Relaxed structures: P63/mcm Ti5Si3(0001) on R-3m PdCoO2(0001)

1 cell of Ti5Si3(0001) on 7 of PdCoO2(0001), with [1-210] along [41-50]; the film is strained by +0.2% and +0.2% in the plane and +0.1% along its normal. The learned potential PET-MAD placed the film on the substrate, for up to three pairs of terminations. DFT then relaxed up to 6 Å on each side of the interface, with the rest of the substrate held and the rest of the film rigid, and the same atoms of each slab alone.

The interface (14 Co, 28 O, 14 Pd, 15 Si and 25 Ti atoms), relaxed in r2SCAN+rVV10:
96
Lattice="-1.4085 7.3188 0 -5.634 -4.8792 0 0 0 38.4" pbc="T T F"
O -5.633 -1.619 7.504
O -2.816 -1.619 7.504
O -4.225 0.821 7.504
O -1.407 0.821 7.504
O -5.633 3.26 7.504
O -2.816 3.26 7.504
O -1.407 5.7 7.504
Co -5.634 -3.245 8.37
Co -4.226 -0.806 8.37
Co -1.409 -0.806 8.37
Co -5.634 1.634 8.37
Co -2.817 1.634 8.37
Co -4.226 4.073 8.37
Co -1.409 4.073 8.37
O -5.633 -4.872 9.357
O -4.224 -2.432 9.357
O -5.633 0.007 9.357
O -2.816 0.007 9.357
O -4.224 2.447 9.357
O -1.407 2.447 9.357
O -2.816 4.886 9.357
Pd -5.631 -4.877 11.32
Pd -4.223 -2.437 11.32
Pd -5.631 0.003 11.32
Pd -2.814 0.003 11.32
Pd -4.223 2.442 11.32
Pd -1.406 2.442 11.32
Pd -2.814 4.882 11.32
O -4.223 -2.438 13.299
O -5.639 0.015 13.317
O -2.82 0.008 13.316
O -4.215 2.442 13.316
O -1.409 2.433 13.316
O -2.799 4.88 13.317
O -1.414 7.307 13.317
Co -5.636 -1.619 14.256
Co -2.808 -1.625 14.256
Co -4.222 0.827 14.277
Co -1.417 0.809 14.277
Co -5.635 3.248 14.256
Co -2.805 3.247 14.277
Co -1.407 5.694 14.299
O -5.624 -3.248 15.195
O -4.226 -0.82 15.195
O -4.23 4.073 15.194
O -1.414 -0.83 15.273
O -5.645 1.644 15.273
O -2.814 1.628 15.265
O -1.387 4.071 15.273
Pd -4.043 -0.195 17.161
Pd -0.635 1.508 17.159
Pd -3.818 3.626 17.169
Pd -1.516 -1.079 17.467
Pd -5.839 1.87 17.467
Pd -1.126 4.137 17.467
Ti -4.248 -2.419 18.088
Pd -2.831 1.647 18.559
Si -2.797 -0.662 19.5
Si -4.85 2.773 19.503
Si -0.852 2.834 19.507
Ti -5.289 0.222 19.586
Ti -0.368 0.235 19.585
Ti -2.84 4.49 19.589
Ti -4.242 -2.417 20.757
Ti -2.835 1.649 20.942
Ti -1.778 -0.979 22.066
Si -4.31 -0.136 22.119
Si -0.55 1.265 22.117
Ti -5.639 2.049 22.066
Si -3.643 3.82 22.12
Ti -1.086 3.879 22.067
Ti -4.243 -2.417 23.374
Ti -2.834 1.649 23.401
Si -2.779 -0.646 24.656
Ti -5.298 0.228 24.655
Ti -0.372 0.227 24.656
Si -4.851 2.75 24.655
Si -0.873 2.846 24.655
Ti -2.833 4.494 24.656
Ti -4.243 -2.417 25.931
Ti -2.836 1.65 25.927
Ti -1.778 -0.998 27.204
Si -4.285 -0.104 27.178
Si -0.592 1.271 27.177
Ti -5.655 2.059 27.203
Si -3.628 3.782 27.18
Ti -1.069 3.889 27.205
Ti -4.245 -2.415 28.468
Ti -2.836 1.649 28.622
Ti -5.344 0.227 29.562
Ti -0.349 0.198 29.564
Ti -2.821 4.533 29.564
Si -2.806 -0.659 29.794
Si -4.851 2.779 29.791
Si -0.853 2.834 29.794
Ti -4.249 -2.416 30.947

The strained slab of P63/mcm Ti5Si3(0001) alone (15 Si and 25 Ti atoms), relaxed in r2SCAN+rVV10:
40
Lattice="-1.4085 7.3188 0 -5.634 -4.8792 0 0 0 25.6" pbc="T T F"
Ti -4.248 -2.413 6.488
Si -2.767 -0.657 7.614
Si -4.876 2.745 7.611
Si -0.875 2.872 7.614
Ti -5.283 0.21 7.885
Ti -0.367 0.258 7.885
Ti -2.867 4.491 7.888
Ti -2.84 1.654 8.805
Ti -4.247 -2.415 8.959
Ti -1.786 -0.996 10.229
Ti -5.659 2.065 10.227
Ti -1.072 3.888 10.229
Si -4.282 -0.104 10.274
Si -0.597 1.281 10.275
Si -3.638 3.78 10.276
Ti -4.248 -2.413 11.509
Ti -2.839 1.652 11.522
Si -2.784 -0.644 12.801
Ti -5.303 0.231 12.8
Ti -0.377 0.229 12.801
Si -4.855 2.752 12.8
Si -0.877 2.848 12.801
Ti -2.838 4.496 12.801
Ti -4.247 -2.414 14.076
Ti -2.84 1.653 14.072
Ti -1.782 -0.996 15.349
Si -4.289 -0.102 15.323
Si -0.596 1.274 15.322
Ti -5.66 2.062 15.348
Si -3.632 3.784 15.325
Ti -1.073 3.891 15.35
Ti -4.249 -2.413 16.613
Ti -2.841 1.651 16.767
Ti -5.349 0.229 17.707
Ti -0.354 0.201 17.709
Ti -2.825 4.535 17.709
Si -2.811 -0.657 17.939
Si -4.856 2.782 17.936
Si -0.858 2.837 17.939
Ti -4.254 -2.414 19.092

The interface (14 Co, 28 O, 14 Pd, 15 Si and 25 Ti atoms), relaxed in r2SCAN+rVV10:
96
Lattice="-1.4085 7.3188 0 -5.634 -4.8792 0 0 0 38.4" pbc="T T F"
O -5.633 -1.619 7.656
O -2.816 -1.619 7.656
O -4.225 0.821 7.656
O -1.407 0.821 7.656
O -5.633 3.26 7.656
O -2.816 3.26 7.656
O -1.407 5.7 7.656
Co -5.634 -3.245 8.522
Co -4.226 -0.806 8.522
Co -1.409 -0.806 8.522
Co -5.634 1.634 8.522
Co -2.817 1.634 8.522
Co -4.226 4.073 8.522
Co -1.409 4.073 8.522
O -5.633 -4.872 9.509
O -4.224 -2.432 9.509
O -5.633 0.007 9.509
O -2.816 0.007 9.509
O -4.224 2.447 9.509
O -1.407 2.447 9.509
O -2.816 4.886 9.509
Pd -5.631 -4.877 11.472
Pd -4.223 -2.437 11.472
Pd -5.631 0.003 11.472
Pd -2.814 0.003 11.472
Pd -4.223 2.442 11.472
Pd -1.406 2.442 11.472
Pd -2.814 4.882 11.472
O -4.223 -2.44 13.454
O -5.629 0.008 13.465
O -2.815 0.007 13.469
O -0.005 -0.002 13.465
O -4.217 2.436 13.469
O -1.412 2.436 13.469
O -2.809 4.873 13.465
Co -5.633 -1.625 14.409
Co -2.812 -1.626 14.41
Co -4.212 0.821 14.438
Co -1.419 0.818 14.438
Co -2.813 3.239 14.438
Co -5.632 3.25 14.41
Co -1.406 5.692 14.424
O -5.626 -3.246 15.361
O -4.22 -0.822 15.361
O -1.413 -0.816 15.39
O -5.631 1.633 15.389
O -2.815 1.626 15.43
O -4.232 4.067 15.361
O -1.4 4.061 15.389
Pd -5.57 -3.296 17.449
Pd -4.293 -0.848 17.45
Pd -1.36 -0.818 17.511
Pd -5.66 1.584 17.51
Pd -4.22 4.139 17.45
Pd -1.431 4.106 17.51
Pd -2.818 1.623 18
Si -4.72 0.455 19.387
Si -0.853 0.562 19.385
Si -2.878 3.856 19.387
Ti -5.937 -1.837 19.513
Ti -2.848 -1.263 19.514
Ti -5.302 3.094 19.514
Ti -1.409 5.691 20.387
Ti -2.817 1.623 20.617
Ti -5.639 -3.654 21.888
Ti -4.567 -0.613 21.889
Si -1.984 -0.528 21.902
Si -5.096 1.978 21.903
Si -1.37 3.421 21.902
Ti -3.877 4.257 21.89
Ti -1.408 5.689 23.142
Ti -2.816 1.624 23.177
Ti -5.987 -1.835 24.455
Ti -2.817 -1.221 24.455
Si -4.777 0.428 24.455
Si -0.8 0.523 24.455
Ti -5.279 3.047 24.454
Si -2.872 3.92 24.455
Ti -2.816 1.625 25.731
Ti -1.408 5.689 25.732
Ti -5.631 -3.661 27.008
Ti -4.575 -0.614 27.008
Si -2.012 -0.527 26.967
Si -5.081 2.003 26.968
Si -1.354 3.394 26.968
Ti -3.873 4.266 27.008
Ti -2.816 1.626 28.309
Ti -1.408 5.689 28.309
Ti -5.972 -1.834 29.386
Ti -2.826 -1.229 29.386
Ti -5.282 3.066 29.386
Si -4.782 0.451 29.627
Si -0.813 0.514 29.626
Si -2.853 3.915 29.628
Ti -2.817 1.625 30.802
Ti -1.411 5.695 30.801

The strained slab of P63/mcm Ti5Si3(0001) alone (15 Si and 25 Ti atoms), relaxed in r2SCAN+rVV10:
40
Lattice="-1.4085 7.3188 0 -5.634 -4.8792 0 0 0 25.6" pbc="T T F"
Si -4.771 0.371 7.034
Si -0.763 0.555 7.033
Si -2.927 3.934 7.037
Ti -6.027 -1.823 7.211
Ti -2.789 -1.199 7.212
Ti -5.278 3.002 7.212
Ti -2.82 1.62 8.146
Ti -1.411 5.686 8.146
Ti -5.627 -3.657 9.602
Ti -4.578 -0.629 9.602
Si -1.995 -0.512 9.593
Si -5.078 1.972 9.593
Si -1.385 3.4 9.591
Ti -3.889 4.267 9.604
Ti -2.819 1.621 10.855
Ti -1.411 5.685 10.855
Ti -5.99 -1.838 12.142
Ti -2.821 -1.224 12.141
Si -4.781 0.424 12.141
Si -0.803 0.519 12.141
Ti -5.283 3.043 12.141
Si -2.876 3.916 12.141
Ti -2.82 1.621 13.418
Ti -1.411 5.685 13.419
Ti -5.634 -3.665 14.694
Ti -4.579 -0.618 14.694
Si -2.016 -0.531 14.653
Si -5.085 1.999 14.654
Si -1.357 3.391 14.654
Ti -3.877 4.262 14.694
Ti -2.82 1.622 15.995
Ti -1.411 5.686 15.996
Ti -5.976 -1.838 17.072
Ti -2.83 -1.232 17.072
Ti -5.286 3.062 17.072
Si -4.785 0.447 17.313
Si -0.817 0.51 17.313
Si -2.857 3.911 17.315
Ti -2.821 1.622 18.488
Ti -1.415 5.691 18.488

The interface (14 Co, 28 O, 14 Pd, 15 Si and 25 Ti atoms), relaxed in r2SCAN+rVV10:
96
Lattice="-1.4085 7.3188 0 -5.634 -4.8792 0 0 0 35.84" pbc="T T F"
Pd -5.624 -4.865 6.594
Pd -4.216 -2.426 6.594
Pd -5.624 0.014 6.594
Pd -2.807 0.014 6.594
Pd -4.216 2.454 6.594
Pd -1.399 2.454 6.594
Pd -2.807 4.893 6.594
O -4.228 -2.437 8.659
O -5.636 0.003 8.659
O -2.819 0.003 8.659
O -0.002 0.003 8.659
O -4.228 2.442 8.659
O -1.411 2.442 8.659
O -2.819 4.882 8.659
Co -5.637 -1.624 9.597
Co -2.82 -1.624 9.597
Co -4.229 0.815 9.597
Co -1.411 0.815 9.597
Co -5.637 3.255 9.597
Co -2.82 3.255 9.597
Co -1.411 5.695 9.597
O -5.636 -3.251 10.553
O -4.228 -0.811 10.553
O -1.411 -0.811 10.553
O -5.636 1.628 10.553
O -2.82 1.628 10.553
O -4.228 4.068 10.553
O -1.411 4.068 10.553
Pd -5.638 -3.264 12.55
Pd -4.251 -0.806 12.533
Pd -1.406 -0.835 12.533
Pd -5.627 1.632 12.55
Pd -2.804 1.642 12.533
Pd -4.238 4.073 12.55
Pd -1.412 4.066 12.56
O -1.397 -0.855 14.517
O -4.273 -0.808 14.517
O -2.794 1.66 14.517
O -5.629 -3.281 14.572
O -5.619 1.647 14.572
O -4.258 4.071 14.572
O -1.413 4.065 14.588
Co -2.821 -0.001 15.362
Co -4.243 -2.502 15.497
Co -5.615 0.007 15.518
Co -1.418 2.414 15.519
Co -6.987 2.458 15.497
Co -4.276 2.481 15.497
Co -2.84 4.895 15.519
O -2.862 -1.558 16.486
O -1.452 0.743 16.486
O -4.15 0.813 16.486
O -5.646 -1.64 16.603
O -2.829 3.265 16.604
O -1.398 5.691 16.603
Ti -2.82 -0.001 17.739
Ti -1.413 4.066 17.7
O -5.638 3.253 18.324
Ti -4.582 -2.385 19.181
Ti -6.918 2.105 19.179
Ti -4.002 2.716 19.176
Si -5.053 0.302 19.333
Si -1.443 1.781 19.335
Si -3.374 5.233 19.334
Ti -2.822 -0.002 20.438
Ti -1.411 4.065 20.399
Si -4.791 -1.181 21.672
Ti -5.284 1.432 21.724
Ti -0.347 1.415 21.725
Si -2.857 2.295 21.668
Ti -4.239 4.466 21.724
Si -2.222 6.201 21.67
Ti -2.821 -0.001 22.979
Ti -1.413 4.065 22.974
Ti -4.58 -2.237 24.255
Si -5.086 0.382 24.255
Si -1.357 1.768 24.255
Ti -3.878 2.639 24.255
Si -3.428 5.164 24.255
Ti -1.415 6.912 24.255
Ti -2.823 -0.002 25.534
Ti -1.412 4.065 25.535
Si -4.787 -1.18 26.805
Ti -5.288 1.438 26.767
Ti -0.344 1.416 26.767
Si -2.859 2.29 26.802
Ti -4.242 4.461 26.766
Si -2.227 6.205 26.803
Ti -2.822 -0.001 28.223
Ti -1.415 4.064 28.224
Ti -4.575 -2.285 29.186
Ti -3.924 2.655 29.183
Ti -1.382 6.94 29.186
Si -5.092 0.404 29.283
Si -1.336 1.761 29.286
Si -3.449 5.148 29.284

The strained slab of P63/mcm Ti5Si3(0001) alone (15 Si and 25 Ti atoms), relaxed in r2SCAN+rVV10:
40
Lattice="-1.4085 7.3188 0 -5.634 -4.8792 0 0 0 25.6" pbc="T T F"
Ti -2.824 -0.002 7.093
Ti -1.414 4.063 7.094
Si -5.089 0.387 8.237
Si -1.354 1.765 8.238
Si -3.436 5.159 8.236
Ti -4.593 -2.192 8.525
Ti -3.836 2.625 8.525
Ti -1.451 6.878 8.525
Ti -2.822 -0.003 9.587
Ti -1.414 4.063 9.587
Si -4.783 -1.197 10.944
Ti -5.285 1.415 10.887
Ti -0.361 1.422 10.887
Si -2.875 2.292 10.943
Ti -4.226 4.473 10.887
Si -2.215 6.214 10.945
Ti -2.822 -0.003 12.175
Ti -1.413 4.063 12.175
Ti -4.58 -2.238 13.46
Si -5.086 0.38 13.46
Si -1.358 1.767 13.46
Ti -3.878 2.638 13.46
Si -3.428 5.162 13.46
Ti -1.415 6.91 13.46
Ti -2.823 -0.004 14.739
Ti -1.412 4.063 14.74
Si -4.787 -1.182 16.01
Ti -5.289 1.436 15.972
Ti -0.344 1.415 15.972
Si -2.859 2.288 16.007
Ti -4.242 4.459 15.971
Si -2.228 6.203 16.008
Ti -2.823 -0.002 17.428
Ti -1.415 4.062 17.429
Ti -4.576 -2.287 18.391
Ti -3.924 2.654 18.388
Ti -1.382 6.938 18.391
Si -5.092 0.402 18.488
Si -1.337 1.759 18.491
Si -3.45 5.147 18.489
